Relaxed point defects in ScZr6N8 (Fm-3m)

Each is one defect in a periodic cell, named by the atoms that it adds and removes. Nearby atoms may have rearranged, and its site needn't be the most stable one. Unless it was free, the lattice is the bulk crystal's, which may come from another functional.

One Sc vacancy (N48Sc5Zr36), relaxed in r2SCAN:
89
Lattice="9.0782 -4.5391 4.5391 18.1563 0 0 13.6172 -4.5391 18.1563" pbc="T T T"
Sc 9.078 0 0
N 11.248 -0.002 0.002
N 15.868 -0.003 0.003
Zr 18.154 -2.205 2.205
Zr 4.539 -2.27 2.27
N 6.808 -2.276 2.276
Zr 9.08 -2.335 2.335
N 11.35 -2.276 2.276
Zr 13.617 -2.27 2.27
N 15.885 -2.263 2.263
N 20.427 -2.263 2.263
N 11.366 -4.536 4.536
N 15.987 -4.537 4.537
Zr 6.883 -2.335 4.535
Zr 11.278 -2.333 4.541
Zr 20.402 -2.257 4.527
N 9.078 -2.248 4.54
N 13.647 -2.183 4.53
Zr 15.907 -2.249 4.533
N 22.665 -2.183 4.533
N 18.157 -2.35 4.559
Zr 11.273 -4.543 6.744
N 18.155 -4.519 6.728
Zr 25.034 -4.537 6.745
Zr 9.078 -2.33 6.748
Zr 15.91 -4.551 6.822
Zr 20.406 -4.545 6.829
N 27.235 -4.538 6.83
N 6.812 -2.28 6.802
N 11.345 -2.276 6.799
Zr 13.609 -2.29 6.784
N 15.882 -2.269 6.805
Zr 18.156 -2.26 6.818
N 20.431 -2.273 6.809
Zr 22.703 -2.294 6.788
N 13.648 -4.545 6.896
N 22.666 -4.548 6.895
N 22.703 -2.357 9.047
Sc 13.617 -4.553 9.065
N 11.429 -4.538 9.098
N 15.806 -4.519 9.079
N 20.513 -4.513 9.083
Sc 22.695 -4.541 9.077
N 24.878 -4.534 9.104
N 13.61 -2.363 9.074
Zr 6.809 -2.27 9.078
Zr 11.327 -2.288 9.064
Zr 15.887 -2.27 9.078
Zr 15.908 -4.553 11.329
N 22.688 -4.57 11.26
Zr 11.348 -4.539 11.348
N 13.624 -4.544 11.254
Zr 20.426 -4.539 11.348
N 18.164 -4.508 11.435
Zr 24.944 -4.525 11.366
N 27.227 -4.535 11.441
Zr 29.525 -6.79 13.631
N 18.149 -6.721 13.648
N 27.242 -6.715 13.622
N 20.339 -4.565 13.612
N 25.046 -4.559 13.616
N 15.973 -4.544 13.591
Sc 18.156 -4.538 13.619
Sc 27.234 -4.526 13.631
N 29.423 -4.54 13.597
N 18.186 -4.53 15.8
N 27.204 -4.533 15.8
Zr 18.148 -6.784 15.907
N 20.421 -6.805 15.886
Zr 22.695 -6.818 15.877
N 24.97 -6.809 15.89
Zr 27.242 -6.788 15.911
N 29.507 -6.802 15.897
N 34.04 -6.799 15.894
Zr 31.774 -6.748 15.947
N 13.617 -4.54 15.865
Zr 20.446 -4.533 15.867
Zr 24.941 -4.527 15.874
N 22.696 -4.559 15.968
Zr 15.818 -4.541 15.95
Zr 29.579 -4.535 15.952
N 22.694 -6.728 18.136
N 18.187 -6.896 18.162
N 27.205 -6.895 18.165
Zr 20.45 -6.822 18.169
Zr 24.945 -6.829 18.162
N 31.774 -6.83 18.155
Zr 29.573 -6.745 18.154
Zr 33.968 -6.744 18.16

One Zr vacancy (N48Sc6Zr35), relaxed in r2SCAN:
89
Lattice="9.0782 -4.5391 4.5391 18.1563 0 0 13.6172 -4.5391 18.1563" pbc="T T T"
N 6.81 -2.265 2.283
N 11.351 -2.273 2.275
Zr 13.617 -2.253 2.286
N 15.884 -2.264 2.266
N 20.425 -2.256 2.274
Zr 4.539 -2.241 2.298
N 9.08 -2.384 4.346
Sc 9.078 -4.533 4.545
N 11.237 -4.528 4.55
N 18.153 -2.372 4.54
Zr 15.906 -2.269 4.535
Zr 20.407 -2.268 4.534
N 13.622 -2.174 4.547
N 22.692 -2.174 4.549
N 25.075 -4.528 4.55
Zr 6.933 -2.253 4.578
Zr 11.225 -2.254 4.578
N 27.233 -4.733 6.694
N 18.16 -4.538 6.706
Zr 11.224 -4.5 6.825
Zr 15.906 -4.544 6.81
Zr 20.406 -4.543 6.809
Zr 25.087 -4.5 6.824
N 6.738 -2.271 6.81
N 11.419 -2.268 6.807
Zr 13.634 -2.268 6.807
N 15.881 -2.268 6.807
Zr 18.156 -2.27 6.809
N 20.431 -2.271 6.81
Zr 22.678 -2.271 6.81
N 13.62 -4.53 6.904
N 22.691 -4.531 6.904
Zr 6.931 -2.285 9.039
Zr 11.224 -2.286 9.039
N 11.398 -4.534 9.073
Sc 13.617 -4.539 9.078
N 15.837 -4.544 9.083
N 20.477 -4.544 9.084
Sc 22.695 -4.539 9.078
N 24.914 -4.534 9.073
N 13.62 -2.365 9.069
N 22.691 -2.365 9.07
Zr 15.906 -2.271 9.083
Zr 16.011 -4.578 11.331
Zr 20.304 -4.578 11.332
N 13.614 -4.549 11.252
N 22.7 -4.547 11.253
Zr 24.984 -4.535 11.348
Zr 29.485 -4.534 11.346
N 27.231 -4.54 11.45
N 18.158 -4.346 11.462
Zr 29.485 -6.809 13.622
N 27.238 -6.706 13.616
N 15.997 -4.55 13.606
Sc 18.156 -4.545 13.611
N 20.316 -4.55 13.606
N 25.054 -4.533 13.622
Sc 27.234 -4.526 13.63
N 29.415 -4.534 13.623
N 18.154 -6.694 13.811
N 18.154 -4.502 15.834
N 27.233 -4.504 15.815
Zr 18.155 -6.781 15.944
N 20.425 -6.813 15.873
Zr 22.695 -6.837 15.858
N 24.966 -6.822 15.883
Zr 27.235 -6.751 15.914
N 29.507 -6.814 15.89
Zr 31.774 -6.826 15.87
N 34.04 -6.805 15.881
N 13.619 -4.576 15.94
Zr 20.418 -4.556 15.881
Zr 15.887 -4.539 15.887
Zr 24.965 -4.539 15.887
Zr 29.512 -4.522 15.893
N 22.697 -4.574 15.959
Zr 24.973 -6.815 18.139
N 31.771 -6.755 18.119
N 22.694 -6.736 18.121
Sc 22.695 -4.552 18.144
N 18.158 -6.881 18.191
N 27.237 -6.862 18.193
Zr 20.426 -6.809 18.156
Zr 29.504 -6.809 18.156
Zr 34.035 -6.803 18.173
N 20.515 -4.544 18.15
N 24.876 -4.545 18.152
Zr 31.773 -6.866 20.399
Zr 22.696 -6.836 20.368

One N vacancy (N47Sc6Zr36), relaxed in r2SCAN:
89
Lattice="9.0782 -4.5391 4.5391 18.1563 0 0 13.6172 -4.5391 18.1563" pbc="T T T"
Sc 9.069 0 0
N 11.269 0 0
N 16.002 -0.003 0.003
Zr 4.532 -2.264 2.264
N 6.807 -2.269 2.269
Zr 9.081 -2.269 2.269
N 11.348 -2.276 2.276
Zr 13.614 -2.274 2.274
N 15.885 -2.27 2.27
Zr 18.157 -2.27 2.27
N 20.425 -2.262 2.262
N 15.966 -4.536 4.536
Sc 27.215 -4.539 4.539
N 9.093 -2.359 4.538
N 18.157 -2.358 4.54
Zr 6.806 -2.267 4.532
Zr 15.89 -2.272 4.543
Zr 20.432 -2.297 4.545
N 13.589 -2.182 4.538
N 22.698 -2.186 4.541
Zr 11.335 -2.126 4.542
N 18.157 -4.539 6.72
N 27.25 -4.539 6.717
Zr 15.889 -4.544 6.806
Zr 20.433 -4.533 6.78
Zr 24.963 -4.536 6.811
N 6.814 -2.27 6.797
Zr 9.085 -2.268 6.807
N 11.35 -2.273 6.806
Zr 13.611 -2.274 6.803
N 15.886 -2.281 6.807
Zr 18.156 -2.275 6.805
N 20.429 -2.262 6.816
Zr 22.701 -2.269 6.81
N 13.59 -4.54 6.898
N 22.697 -4.537 6.89
Zr 11.334 -4.536 6.953
N 24.885 -4.559 9.06
N 11.425 -4.539 9.078
Sc 13.629 -4.538 9.089
N 15.803 -4.533 9.082
N 20.503 -4.539 9.077
Sc 22.706 -4.531 9.076
N 13.623 -2.352 9.08
N 22.696 -2.36 9.077
Zr 15.884 -2.273 9.071
Zr 24.981 -2.301 9.072
N 13.618 -4.539 11.262
Zr 15.891 -4.544 11.346
N 22.701 -4.538 11.26
Zr 24.973 -4.546 11.315
Zr 11.345 -4.532 11.351
N 18.157 -4.538 11.438
Zr 20.442 -4.533 11.379
N 27.24 -4.541 11.43
Zr 20.434 -6.776 13.624
Zr 29.508 -6.807 13.622
N 18.162 -6.721 13.616
N 27.235 -6.723 13.617
Sc 27.247 -4.55 13.616
N 15.964 -4.538 13.617
Sc 18.167 -4.537 13.609
N 20.345 -4.521 13.637
N 25.043 -4.539 13.617
N 29.42 -4.542 13.611
Zr 15.874 -4.542 15.743
N 18.128 -4.538 15.799
N 27.237 -4.541 15.803
Zr 18.15 -6.803 15.891
N 20.425 -6.807 15.898
Zr 22.695 -6.805 15.892
N 24.968 -6.816 15.879
Zr 27.24 -6.81 15.887
N 29.509 -6.797 15.887
Zr 31.78 -6.807 15.886
N 34.045 -6.806 15.89
Zr 20.429 -4.543 15.89
Zr 24.971 -4.545 15.914
Zr 29.502 -4.532 15.884
N 13.632 -4.538 15.977
N 22.696 -4.54 15.975
Zr 24.972 -6.78 18.15
Zr 34.03 -6.953 18.153
N 18.129 -6.898 18.157
N 27.236 -6.89 18.154
Zr 20.428 -6.806 18.162
Zr 29.502 -6.811 18.153
N 22.696 -6.72 18.156
N 31.789 -6.717 18.156
